Relaxed structures from a DFT study of Sn on Sb's site at the antiphase boundary on (110) in GaSb (F-43m)

They can include metastable forms, forms that only their symmetry keeps from distorting, and reference structures, such as a clean host or a free molecule. Many lattices were held, and may come from another functional. Learned potentials proposed many of the starting structures, and made any amorphous part.

A periodic cell with the fault and a point defect at one site (64 Ga, 63 Sb and 1 Sn atoms, charge -1), relaxed in r2SCAN:
128
Lattice="8.673 -6.1327 0 8.673 6.1327 0 0 0 34.7238" pbc="T T T"
Ga 6.51 -3.017 1.083
Ga 10.843 -3.028 1.078
Sb 4.337 -1.488 1.076
Sb 8.679 -1.483 1.074
Sb 13.007 -1.483 1.075
Ga 6.501 3.116 1.084
Ga 10.843 3.109 1.084
Sb 8.675 4.644 1.076
Sb 6.52 -4.556 3.242
Sb 10.843 -4.537 3.249
Sb 6.492 1.577 3.242
Sb 10.843 1.576 3.248
Ga 8.689 -6.092 3.255
Ga 4.323 0.042 3.255
Ga 8.664 0.051 3.251
Ga 13.022 0.052 3.252
Ga 6.514 -2.998 5.401
Ga 10.843 -3.022 5.45
Sb 4.35 -1.475 5.43
Sb 8.685 -1.47 5.411
Sb 13.001 -1.47 5.412
Ga 6.498 3.135 5.402
Ga 10.842 3.148 5.4
Sb 8.661 4.658 5.431
Sn 2.17 1.479 7.487
Sb 6.506 1.477 7.5
Sb 10.842 1.493 7.498
Sb 15.179 1.478 7.5
Ga 8.675 -0.058 7.683
Ga 13.01 -0.057 7.683
Ga 0.041 -0.019 7.676
Ga 4.298 -0.019 7.676
Ga 4.363 -1.485 9.613
Ga 8.647 4.647 9.613
Ga 8.7 -1.493 9.656
Ga 12.984 -1.492 9.655
Sb 6.521 -3.042 9.833
Sb 10.842 -3.048 9.814
Sb 6.489 3.091 9.833
Sb 10.842 3.113 9.825
Sb 4.325 -0.073 11.899
Sb 8.666 -0.058 11.91
Sb 13.017 -0.058 11.91
Ga 2.168 1.484 11.921
Ga 6.49 1.454 11.932
Ga 10.842 1.463 11.92
Ga 15.193 1.454 11.932
Sb 8.685 6.06 11.899
Sb 6.508 -3.109 14.084
Sb 10.841 -3.116 14.095
Ga 4.335 -1.576 14.076
Ga 8.677 -1.575 14.082
Ga 13.005 -1.575 14.082
Sb 6.502 3.024 14.084
Sb 10.841 3.018 14.084
Ga 8.675 4.556 14.076
Ga 6.503 1.49 16.248
Ga 10.841 1.488 16.25
Ga 15.179 1.49 16.248
Sb 4.336 -0.047 16.256
Sb 8.672 -0.045 16.259
Sb 13.01 -0.045 16.259
Ga 2.168 1.49 16.257
Sb 8.673 6.086 16.256
Sb 6.505 -3.112 18.424
Sb 10.841 -3.111 18.429
Ga 4.337 -1.576 18.422
Ga 8.672 -1.576 18.424
Ga 13.009 -1.576 18.424
Sb 6.504 3.021 18.424
Sb 10.841 3.022 18.423
Ga 8.672 4.557 18.422
Sb 4.336 -0.044 20.597
Sb 8.673 -0.043 20.598
Sb 13.009 -0.043 20.598
Ga 2.168 1.493 20.595
Ga 6.504 1.493 20.592
Ga 10.841 1.494 20.591
Ga 15.178 1.493 20.592
Sb 8.673 6.089 20.597
Ga 4.336 -1.6 22.75
Ga 8.673 -1.6 22.749
Ga 8.673 4.533 22.749
Sb 6.505 -3.13 22.775
Sb 10.841 -3.13 22.777
Ga 13.009 -1.6 22.75
Sb 6.504 3.002 22.775
Sb 10.841 3.002 22.775
Sb 8.673 -6.098 24.858
Sb 4.336 0.034 24.859
Sb 8.673 0.035 24.859
Sb 13.01 0.035 24.859
Ga 6.505 -4.542 25.041
Ga 10.842 -4.542 25.041
Ga 6.504 1.591 25.041
Ga 10.842 1.591 25.041
Ga 6.505 -3.123 27.015
Ga 10.842 -3.123 27.014
Ga 6.504 3.01 27.016
Ga 10.842 3.009 27.016
Sb 4.337 -1.567 27.198
Sb 8.674 -1.567 27.197
Sb 13.01 -1.567 27.198
Sb 8.673 4.565 27.197
Ga 8.674 -6.065 29.308
Sb 6.506 -4.534 29.281
Sb 10.842 -4.535 29.278
Ga 4.337 0.068 29.308
Ga 8.674 0.068 29.308
Ga 13.01 0.069 29.308
Sb 6.506 1.598 29.281
Sb 10.842 1.599 29.281
Ga 6.507 -3.026 31.465
Ga 10.842 -3.025 31.461
Sb 4.339 -1.488 31.459
Sb 8.674 -1.488 31.458
Sb 13.01 -1.488 31.459
Ga 6.505 3.107 31.465
Ga 10.843 3.109 31.465
Sb 8.673 4.644 31.459
Ga 8.675 -6.09 33.635
Sb 6.507 -4.552 33.633
Sb 10.842 -4.554 33.624
Ga 4.337 0.044 33.635
Ga 8.674 0.045 33.634
Ga 13.011 0.045 33.634
Sb 6.505 1.581 33.633
Sb 10.842 1.58 33.631

A periodic cell with the fault and a point defect at one site (64 Ga, 63 Sb and 1 Sn atoms, charge -1), relaxed in r2SCAN:
128
Lattice="8.673 -6.1327 0 8.673 6.1327 0 0 0 34.7238" pbc="T T T"
Ga 6.519 -3.024 1.088
Ga 10.829 -3.024 1.088
Sb 4.353 -1.487 1.069
Sb 8.674 -1.472 1.073
Sb 12.995 -1.487 1.069
Ga 6.494 3.121 1.083
Ga 10.855 3.121 1.083
Sb 8.674 4.643 1.076
Ga 8.674 -6.075 3.242
Ga 4.346 0.044 3.245
Ga 13.003 0.044 3.245
Sb 6.518 1.577 3.231
Sb 10.831 1.577 3.23
Sb 6.492 -4.56 3.254
Sb 10.856 -4.56 3.254
Ga 8.674 0.018 3.285
Ga 6.551 -2.963 5.392
Ga 10.796 -2.963 5.392
Sb 4.338 -1.49 5.413
Sn 8.675 -1.464 5.424
Sb 13.01 -1.491 5.412
Ga 6.507 3.135 5.389
Ga 10.841 3.135 5.389
Sb 8.674 4.659 5.413
Sb 2.186 1.489 7.482
Sb 6.521 1.494 7.504
Sb 10.827 1.495 7.504
Sb 15.161 1.489 7.482
Ga 8.674 -0.073 7.633
Ga 4.348 -0.059 7.667
Ga 13 -0.059 7.667
Ga 8.674 6.091 7.669
Ga 4.354 -1.482 9.639
Ga 8.673 -1.45 9.633
Ga 12.993 -1.482 9.639
Ga 8.674 4.654 9.634
Sb 6.519 -3.037 9.821
Sb 10.828 -3.037 9.82
Sb 6.495 3.113 9.829
Sb 10.852 3.113 9.829
Sb 4.342 -0.06 11.908
Sb 8.673 -0.063 11.92
Sb 13.005 -0.061 11.907
Ga 2.169 1.464 11.923
Ga 6.508 1.471 11.928
Ga 10.838 1.471 11.928
Ga 15.178 1.464 11.923
Sb 8.673 6.068 11.907
Sb 6.506 -3.111 14.085
Sb 10.84 -3.111 14.085
Ga 4.339 -1.572 14.083
Ga 8.673 -1.572 14.092
Ga 13.007 -1.572 14.083
Sb 6.503 3.026 14.088
Sb 10.843 3.026 14.089
Ga 8.673 4.559 14.084
Sb 4.337 -0.044 16.26
Sb 8.673 -0.044 16.266
Sb 13.009 -0.044 16.26
Ga 2.169 1.491 16.251
Ga 6.505 1.492 16.253
Ga 10.841 1.492 16.253
Ga 15.177 1.491 16.251
Sb 8.673 6.089 16.259
Sb 6.505 -3.112 18.426
Sb 10.841 -3.112 18.426
Ga 4.337 -1.575 18.427
Ga 8.673 -1.576 18.43
Ga 13.009 -1.575 18.427
Sb 6.504 3.022 18.427
Sb 10.842 3.022 18.427
Ga 8.673 4.557 18.426
Sb 4.337 -0.044 20.6
Sb 8.673 -0.044 20.602
Sb 13.009 -0.044 20.6
Ga 2.168 1.492 20.595
Ga 6.505 1.493 20.595
Ga 10.841 1.493 20.595
Ga 15.178 1.492 20.595
Sb 8.673 6.088 20.6
Sb 6.505 -3.133 22.778
Sb 10.841 -3.133 22.778
Ga 4.337 -1.602 22.753
Ga 8.673 -1.602 22.753
Ga 13.009 -1.602 22.753
Sb 6.505 3.001 22.778
Sb 10.842 3.001 22.778
Ga 8.673 4.531 22.752
Sb 8.674 -6.101 24.861
Sb 4.338 0.032 24.861
Sb 8.674 0.032 24.859
Sb 13.01 0.032 24.861
Ga 6.505 -4.545 25.045
Ga 10.842 -4.545 25.045
Ga 6.506 1.588 25.045
Ga 10.842 1.588 25.044
Ga 6.506 -3.126 27.019
Ga 10.842 -3.126 27.019
Ga 6.505 3.007 27.019
Ga 10.843 3.007 27.019
Sb 4.338 -1.57 27.2
Sb 8.674 -1.57 27.196
Sb 13.01 -1.57 27.2
Sb 8.674 4.563 27.2
Ga 8.674 -6.066 29.311
Sb 6.505 -4.538 29.283
Sb 10.843 -4.538 29.283
Ga 4.339 0.066 29.311
Ga 8.674 0.066 29.305
Ga 13.01 0.066 29.311
Sb 6.506 1.596 29.282
Sb 10.842 1.596 29.282
Ga 6.507 -3.028 31.469
Ga 10.842 -3.028 31.468
Sb 4.34 -1.49 31.461
Sb 8.674 -1.492 31.451
Sb 13.009 -1.49 31.461
Ga 6.505 3.107 31.467
Ga 10.844 3.107 31.467
Sb 8.674 4.642 31.459
Ga 8.674 -6.092 33.636
Sb 6.507 -4.556 33.635
Sb 10.842 -4.557 33.635
Ga 4.343 0.049 33.634
Ga 8.675 0.037 33.627
Ga 13.006 0.049 33.634
Sb 6.511 1.582 33.633
Sb 10.838 1.582 33.633

A periodic cell with the fault and a point defect at one site (64 Ga, 63 Sb and 1 Sn atoms, charge -1), relaxed in r2SCAN:
128
Lattice="8.673 -6.1327 0 8.673 6.1327 0 0 0 34.7238" pbc="T T T"
Ga 6.515 -3.017 1.078
Ga 10.842 -3.04 1.121
Sb 4.352 -1.49 1.082
Sb 8.685 -1.482 1.061
Sb 12.998 -1.481 1.061
Ga 6.494 3.116 1.078
Ga 10.841 3.132 1.077
Sb 8.657 4.642 1.082
Ga 8.716 -6.053 3.236
Sb 6.508 -4.569 3.237
Sn 10.842 -4.56 3.238
Ga 4.294 0.079 3.236
Ga 8.672 0.052 3.234
Ga 13.011 0.053 3.235
Sb 6.502 1.563 3.238
Sb 10.842 1.58 3.238
Ga 10.842 -3.012 5.332
Ga 6.515 -2.996 5.382
Sb 4.353 -1.474 5.399
Sb 8.682 -1.464 5.418
Sb 13.001 -1.463 5.419
Ga 6.496 3.136 5.383
Ga 10.841 3.154 5.383
Sb 8.657 4.659 5.399
Sb 2.169 1.523 7.481
Sb 6.491 1.495 7.495
Sb 10.842 1.498 7.487
Sb 15.193 1.495 7.496
Ga 4.319 -0.057 7.659
Ga 8.664 -0.046 7.666
Ga 13.019 -0.046 7.667
Ga 8.692 6.076 7.659
Ga 4.335 -1.478 9.632
Ga 8.68 -1.475 9.637
Ga 13.004 -1.475 9.638
Ga 8.676 4.655 9.632
Sb 6.509 -3.027 9.827
Sb 10.842 -3.037 9.838
Sb 6.502 3.106 9.827
Sb 10.842 3.097 9.829
Sb 4.337 -0.067 11.908
Sb 8.673 -0.065 11.911
Sb 13.012 -0.065 11.911
Ga 2.17 1.465 11.938
Ga 6.504 1.465 11.927
Ga 10.843 1.462 11.931
Ga 15.181 1.466 11.928
Sb 8.675 6.066 11.908
Sb 6.507 -3.113 14.088
Sb 10.843 -3.112 14.094
Ga 4.339 -1.576 14.086
Ga 8.674 -1.576 14.087
Ga 13.011 -1.576 14.088
Sb 6.506 3.019 14.088
Sb 10.843 3.021 14.088
Ga 8.673 4.556 14.085
Sb 4.338 -0.048 16.262
Sb 8.674 -0.047 16.262
Sb 13.011 -0.047 16.263
Ga 2.169 1.488 16.259
Ga 6.506 1.488 16.256
Ga 10.842 1.489 16.255
Ga 15.18 1.488 16.256
Sb 8.675 6.084 16.261
Sb 6.506 -3.115 18.428
Sb 10.843 -3.114 18.43
Ga 4.338 -1.579 18.43
Ga 8.674 -1.579 18.429
Ga 13.011 -1.578 18.431
Sb 6.506 3.018 18.428
Sb 10.843 3.018 18.428
Ga 8.674 4.553 18.429
Sb 4.337 -0.048 20.602
Sb 8.674 -0.047 20.602
Sb 13.011 -0.047 20.602
Ga 2.169 1.489 20.598
Ga 6.506 1.489 20.599
Ga 10.842 1.489 20.598
Ga 15.18 1.489 20.598
Sb 8.674 6.084 20.602
Sb 6.506 -3.135 22.78
Sb 10.842 -3.135 22.778
Ga 4.337 -1.605 22.756
Ga 8.674 -1.604 22.756
Ga 13.01 -1.605 22.756
Sb 6.506 2.997 22.78
Sb 10.842 2.997 22.78
Ga 8.674 4.528 22.756
Sb 8.674 -6.103 24.863
Sb 4.337 0.029 24.863
Sb 8.674 0.03 24.863
Sb 13.011 0.03 24.863
Ga 6.506 -4.547 25.048
Ga 10.842 -4.547 25.045
Ga 6.505 1.585 25.049
Ga 10.843 1.586 25.049
Ga 6.506 -3.128 27.022
Ga 10.842 -3.126 27.016
Ga 6.504 3.005 27.022
Ga 10.842 3.007 27.022
Sb 4.338 -1.572 27.203
Sb 8.674 -1.571 27.201
Sb 13.01 -1.571 27.202
Sb 8.673 4.561 27.202
Ga 8.674 -6.068 29.314
Sb 6.507 -4.536 29.286
Sb 10.841 -4.537 29.276
Ga 4.336 0.066 29.315
Ga 8.673 0.067 29.313
Ga 13.011 0.069 29.313
Sb 6.504 1.597 29.286
Sb 10.841 1.596 29.284
Ga 6.51 -3.019 31.468
Ga 10.842 -3.031 31.462
Sb 4.336 -1.491 31.463
Sb 8.678 -1.485 31.463
Sb 13.005 -1.484 31.462
Ga 6.499 3.114 31.469
Ga 10.842 3.107 31.469
Sb 8.674 4.641 31.463
Ga 8.687 -6.09 33.64
Sb 6.521 -4.551 33.628
Sb 10.841 -4.536 33.634
Ga 4.322 0.044 33.64
Ga 8.661 0.058 33.636
Ga 13.021 0.059 33.636
Sb 6.489 1.581 33.629
Sb 10.841 1.581 33.636

A periodic cell with the fault and a point defect at one site (64 Ga, 63 Sb and 1 Sn atoms, charge -1), relaxed in r2SCAN:
128
Lattice="8.673 -6.1327 0 8.673 6.1327 0 0 0 34.7238" pbc="T T T"
Ga 6.55 -2.981 1.069
Ga 10.798 -2.982 1.069
Sb 4.34 -1.5 1.066
Sn 8.675 -1.486 1.067
Sb 13.008 -1.501 1.066
Ga 6.506 3.121 1.069
Ga 10.843 3.121 1.069
Sb 8.674 4.649 1.066
Ga 8.674 -6.069 3.227
Sb 6.49 -4.557 3.222
Sb 10.857 -4.557 3.223
Ga 4.347 0.049 3.225
Ga 8.674 0.026 3.184
Ga 13.001 0.049 3.225
Sb 6.517 1.583 3.243
Sb 10.831 1.584 3.244
Ga 6.52 -2.996 5.371
Ga 10.827 -2.996 5.371
Sb 4.354 -1.465 5.411
Sb 12.994 -1.466 5.41
Sb 8.674 -1.447 5.407
Ga 6.493 3.15 5.376
Ga 10.854 3.15 5.376
Sb 8.674 4.666 5.403
Sb 2.169 1.498 7.486
Sb 6.509 1.505 7.488
Sb 10.838 1.505 7.489
Sb 15.179 1.498 7.486
Ga 8.674 -0.058 7.673
Ga 4.342 -0.049 7.666
Ga 13.005 -0.049 7.666
Ga 8.674 6.076 7.664
Ga 4.339 -1.475 9.637
Ga 8.674 -1.474 9.646
Ga 13.008 -1.476 9.637
Ga 8.674 4.656 9.638
Sb 6.507 -3.034 9.827
Sb 10.841 -3.033 9.827
Sb 6.505 3.103 9.829
Sb 10.843 3.103 9.829
Sb 4.338 -0.066 11.911
Sb 8.673 -0.065 11.917
Sb 13.009 -0.066 11.911
Ga 2.169 1.464 11.931
Ga 6.505 1.465 11.932
Ga 10.842 1.465 11.932
Ga 15.177 1.464 11.931
Sb 8.673 6.067 11.91
Sb 6.505 -3.113 14.089
Sb 10.841 -3.113 14.089
Ga 4.337 -1.576 14.09
Ga 8.673 -1.576 14.091
Ga 13.009 -1.576 14.09
Sb 6.505 3.021 14.09
Sb 10.842 3.021 14.09
Ga 8.673 4.557 14.088
Sb 4.337 -0.048 16.264
Sb 8.673 -0.048 16.264
Sb 13.009 -0.048 16.264
Ga 2.168 1.488 16.258
Ga 6.505 1.488 16.258
Ga 10.841 1.488 16.258
Ga 15.178 1.488 16.258
Sb 8.673 6.085 16.262
Sb 6.505 -3.116 18.429
Sb 10.841 -3.116 18.429
Ga 4.337 -1.579 18.433
Ga 8.673 -1.58 18.431
Ga 13.009 -1.579 18.433
Sb 6.504 3.018 18.429
Sb 10.841 3.018 18.43
Ga 8.673 4.553 18.431
Sb 4.337 -0.048 20.603
Sb 8.673 -0.048 20.601
Sb 13.009 -0.048 20.603
Ga 2.168 1.488 20.601
Ga 6.505 1.489 20.601
Ga 10.841 1.489 20.601
Ga 15.178 1.488 20.601
Sb 8.673 6.084 20.603
Sb 6.505 -3.136 22.781
Sb 10.841 -3.136 22.781
Ga 4.337 -1.606 22.758
Ga 8.673 -1.605 22.755
Ga 13.009 -1.606 22.759
Sb 6.505 2.997 22.781
Sb 10.842 2.997 22.781
Ga 8.673 4.528 22.759
Sb 8.673 -6.102 24.864
Sb 4.338 0.029 24.864
Sb 8.673 0.03 24.857
Sb 13.009 0.029 24.864
Ga 6.504 -4.548 25.052
Ga 10.843 -4.548 25.052
Ga 6.505 1.585 25.051
Ga 10.842 1.585 25.051
Ga 6.506 -3.127 27.025
Ga 10.841 -3.127 27.025
Ga 6.504 3.007 27.024
Ga 10.843 3.007 27.024
Sb 4.339 -1.57 27.204
Sb 8.674 -1.57 27.195
Sb 13.009 -1.57 27.204
Sb 8.674 4.56 27.201
Ga 8.674 -6.068 29.315
Sb 6.507 -4.538 29.287
Sb 10.841 -4.538 29.287
Ga 4.342 0.074 29.314
Ga 8.674 0.062 29.308
Ga 13.006 0.074 29.314
Sb 6.51 1.602 29.287
Sb 10.838 1.601 29.286
Ga 6.519 -3.026 31.473
Ga 10.829 -3.026 31.473
Sb 4.353 -1.487 31.456
Sb 8.674 -1.473 31.461
Sb 12.995 -1.487 31.456
Ga 6.494 3.122 31.471
Ga 10.854 3.122 31.47
Sb 8.674 4.644 31.465
Ga 8.674 -6.067 33.629
Sb 6.49 -4.556 33.641
Sb 10.858 -4.556 33.641
Ga 13.001 0.05 33.631
Ga 4.347 0.05 33.63
Sb 6.518 1.583 33.62
Sb 10.831 1.584 33.619
Ga 8.674 0.025 33.671
